Relaxed surfaces of Zr2N3Y (P4/mmm)

Miller indices refer to the conventional cell with roughly a = 3.3 Å, c = 28.1 Å. A slab's termination, or an adsorbate's site, needn't be the most stable one. Unless it was free, the lattice is the bulk crystal's, which may come from another functional.

A (001) slab (12 N, 4 Y and 8 Zr atoms), relaxed in r2SCAN with the first 16 atoms held:
24
Lattice="3.3121 0 0 0 3.3121 0 0 0 40.9181" pbc="T T F"
N 0 0 12.289
Zr 1.656 1.656 12.303
Zr 0 0 14.573
N 1.656 1.656 14.573
Zr 1.656 1.656 16.844
N 0 0 16.857
Zr 0 0 19.136
N 1.656 1.656 19.118
N 0 0 21.439
Y 1.656 1.656 21.496
Y 0 0 23.961
N 1.656 1.656 24.034
N 0 0 26.341
Zr 1.656 1.656 26.334
Zr 0 0 28.614
N 1.656 1.656 28.614
Y 1.656 1.656 7.674
N 0 0 7.77
Zr 0 0 10.032
N 1.656 1.656 9.986
N 0 0 30.933
Zr 1.656 1.656 30.88
N 1.656 1.656 33.135
Y 0 0 33.242

A (110) slab (60 N, 20 Y and 40 Zr atoms), relaxed in r2SCAN:
120
Lattice="4.684 0 0 0 28.0826 0 0 0 24.668" pbc="T T F"
N 0 4.524 7.548
Y 2.342 4.58 7.511
Y 0 7.179 7.516
N 2.342 7.28 7.548
N 2.342 20.802 7.548
Y 0 20.903 7.516
Y 2.342 23.503 7.511
N 0 23.559 7.548
N 0 0 7.689
N 2.342 2.243 7.688
N 0 9.543 7.717
N 2.342 11.764 7.722
N 0 14.041 7.681
N 2.342 16.319 7.722
N 0 18.54 7.717
N 2.342 25.84 7.688
Zr 0 2.24 7.838
Zr 2.342 9.527 7.841
Zr 2.342 18.556 7.841
Zr 0 25.843 7.838
Zr 2.342 0 7.884
Zr 0 11.805 7.891
Zr 2.342 14.041 7.895
Zr 0 16.278 7.891
N 2.342 4.607 9.878
Y 0 4.689 9.923
N 0 7.148 9.871
Y 2.342 7.07 9.93
N 0 20.935 9.871
Y 2.342 21.012 9.93
Y 0 23.394 9.923
N 2.342 23.476 9.878
Zr 0 0 10.042
N 0 2.301 10.022
Zr 2.342 2.317 10.004
Zr 0 9.439 10.026
N 2.342 9.461 10.005
Zr 0 18.643 10.026
N 2.342 18.621 10.005
N 0 25.782 10.022
Zr 2.342 25.766 10.004
N 2.342 0 10.053
N 0 11.74 10.052
Zr 2.342 11.763 10.072
Zr 0 14.041 10.056
N 2.342 14.041 10.071
N 0 16.342 10.052
Zr 2.342 16.32 10.072
N 0 0 12.334
Zr 2.342 0 12.334
Zr 0 2.317 12.334
N 2.342 2.298 12.334
N 0 4.61 12.334
Y 2.342 4.664 12.334
Y 0 7.085 12.334
N 2.342 7.13 12.334
N 0 9.447 12.334
Zr 2.342 9.428 12.334
Zr 0 11.747 12.334
N 2.342 11.737 12.334
N 0 14.041 12.334
Zr 2.342 14.041 12.334
Zr 0 16.336 12.334
N 2.342 16.346 12.334
N 0 18.636 12.334
Zr 2.342 18.655 12.334
Y 0 20.998 12.334
N 2.342 20.953 12.334
Y 2.342 23.419 12.334
N 0 23.472 12.334
Zr 0 25.766 12.334
N 2.342 25.785 12.334
Zr 0 0 14.626
N 2.342 0 14.615
N 0 2.301 14.646
Zr 0 9.439 14.642
N 0 11.74 14.616
Zr 2.342 11.763 14.596
Zr 0 14.041 14.612
N 2.342 14.041 14.597
N 0 16.342 14.616
Zr 2.342 16.32 14.596
Zr 0 18.643 14.642
N 0 25.782 14.646
Zr 2.342 2.317 14.664
Y 0 4.689 14.745
Y 2.342 7.07 14.738
N 2.342 9.461 14.663
N 2.342 18.621 14.663
Y 2.342 21.012 14.738
Y 0 23.394 14.745
Zr 2.342 25.766 14.664
N 2.342 4.607 14.79
N 0 7.148 14.797
N 0 20.935 14.797
N 2.342 23.476 14.79
Zr 2.342 0 16.784
Zr 0 2.24 16.83
Zr 2.342 9.527 16.827
Zr 0 11.805 16.777
Zr 2.342 14.041 16.773
Zr 0 16.278 16.777
Zr 2.342 18.556 16.827
Zr 0 25.843 16.83
N 2.342 11.764 16.946
N 2.342 16.319 16.946
N 0 0 16.979
N 2.342 2.243 16.98
N 0 9.543 16.951
N 0 14.041 16.987
N 0 18.54 16.951
N 2.342 25.84 16.98
N 0 4.524 17.12
N 2.342 7.28 17.12
N 2.342 20.802 17.12
N 0 23.559 17.12
Y 2.342 4.58 17.157
Y 0 7.179 17.152
Y 0 20.903 17.152
Y 2.342 23.503 17.157
